Relaxed crystal structures

NaMgPO4·H2O (Pmn21), relaxed in r2SCAN:
{"group": "Pmn2_1", "cell": {"a": 5.505, "b": 7.774, "c": 4.682}, "sites": [["Na", "2a", 0, 0.0223, 0], ["Mg", "2a", 0, 0.4837, 0.0983], ["H", "4b", 0.141, 0.2828, 0.5125], ["P", "2a", 0, 0.7264, 0.5311], ["O", "2a", 0, 0.2807, 0.3872], ["O", "2a", 0, 0.6964, 0.8543], ["O", "2a", 0, 0.9191, 0.4724], ["O", "4b", 0.2223, 0.6348, 0.3896]]}

MgHPO4 (P21), relaxed in r2SCAN:
{"group": "P2_1", "cell": {"a": 4.96, "b": 4.777, "c": 5.803, "beta": 90.85}, "sites": [["Mg", "2a", 0.9573, 0.104, 0.7416], ["P", "2a", 0.3087, 0.5442, 0.7581], ["O", "2a", 0.2979, 0.8608, 0.7647], ["O", "2a", 0.6146, 0.4369, 0.784], ["O", "2a", 0.1586, 0.4121, 0.9608], ["O", "2a", 0.1873, 0.415, 0.5402], ["H", "2a", 0.6613, 0.4521, 0.9514]]}

KMgPO4 (I-4), relaxed in r2SCAN:
{"group": "I-4", "cell": {"a": 5.437, "c": 7.344}, "sites": [["K", "2b", 0, 0, 0.5], ["Mg", "2c", 0, 0.5, 0.25], ["P", "2a", 0, 0, 0], ["O", "8g", 0.0983, 0.2106, 0.1198]]}

Mg2P2O7·2H2O (P1), relaxed in r2SCAN:
{"group": "P1", "cell": {"a": 5.123, "b": 5.041, "c": 6.262, "alpha": 94.84, "beta": 73.53, "gamma": 103.26}, "sites": [["Mg", "1a", 0.635, 0.767, 0.725], ["Mg", "1a", 0.2151, 0.6375, 0.4497], ["P", "1a", 0.1934, 0.1699, 0.802], ["P", "1a", 0.8498, 0.8394, 0.1626], ["O", "1a", 0.9674, 0.1389, 0.0452], ["O", "1a", 0.2583, 0.4687, 0.7394], ["O", "1a", 0.6261, 0.8624, 0.3831], ["O", "1a", 0.0551, -0.0261, 0.6462], ["O", "1a", 0.4545, 0.0879, 0.8217], ["O", "1a", 0.7199, 0.661, -0.004], ["O", "1a", 0.1023, 0.7701, 0.2037], ["O", "1a", 0.8052, 0.4347, 0.5433], ["O", "1a", 0.3964, 0.3204, 0.2866], ["H", "1a", 0.7133, 0.2937, 0.6588], ["H", "1a", 0.7128, 0.3691, 0.426], ["H", "1a", 0.5116, 0.3864, 0.1385], ["H", "1a", 0.3011, 0.1332, 0.2677]]}

Mg2P2O7·3H2O (P1), relaxed in r2SCAN:
{"group": "P1", "cell": {"a": 6.322, "b": 5.265, "c": 5.6, "alpha": 75.14, "beta": 74.9, "gamma": 73.49}, "sites": [["Mg", "1a", 0.239, 0.248, 0.225], ["Mg", "1a", 0.48, 0.6541, 0.3295], ["P", "1a", 0.215, 0.8693, 0.8577], ["P", "1a", 0.7991, 0.0878, 0.1637], ["O", "1a", 0.9697, 0.0846, 0.8887], ["O", "1a", 0.3163, 0.9361, 0.5772], ["O", "1a", 0.5836, 0.3117, 0.1417], ["O", "1a", 0.3403, 0.9304, 0.0313], ["O", "1a", 0.1829, 0.5831, 0.9443], ["O", "1a", 0.9347, 0.1492, 0.3205], ["O", "1a", 0.7471, 0.8124, 0.24], ["O", "1a", 0.1749, 0.51, 0.4697], ["O", "1a", 0.5861, 0.362, 0.6229], ["O", "1a", 0.7854, 0.7057, 0.7421], ["H", "1a", 0.2052, 0.4338, 0.639], ["H", "1a", 0.0208, 0.6262, 0.5105], ["H", "1a", 0.7407, 0.2776, 0.5436], ["H", "1a", 0.6038, 0.4248, 0.7635], ["H", "1a", 0.6754, 0.8743, 0.7136], ["H", "1a", 0.8273, 0.7023, 0.8977]]}

Mg2P2O7·2H2O (C2), relaxed in r2SCAN:
{"group": "C2", "cell": {"a": 11.841, "b": 4.44, "c": 6.15, "beta": 106.69}, "sites": [["Mg", "4c", 0.1216, 0.878, 0.6865], ["P", "4c", 0.8917, 0.1004, 0.8267], ["O", "2a", 0, 0.2769, 0], ["O", "4c", 0.802, 0.3303, 0.699], ["O", "4c", 0.9427, 0.9242, 0.6623], ["O", "4c", 0.8405, 0.9021, 0.976], ["O", "4c", 0.1341, 0.3827, 0.6756], ["H", "4c", 0.2076, 0.3769, 0.8058], ["H", "4c", 0.1624, 0.3816, 0.5371]]}

Mg2P2O7·2H2O (Imm2), relaxed in r2SCAN:
{"group": "Imm2", "cell": {"a": 5.653, "b": 12.645, "c": 4.767}, "sites": [["Mg", "4d", 0, 0.2648, 0.098], ["P", "4d", 0, 0.1216, 0.5377], ["O", "2a", 0, 0, 0.4528], ["O", "4d", 0, 0.1335, 0.851], ["O", "8e", 0.2167, 0.1708, 0.3933], ["O", "4d", 0, 0.3831, 0.3953], ["H", "8e", 0.1376, 0.3899, 0.5151]]}
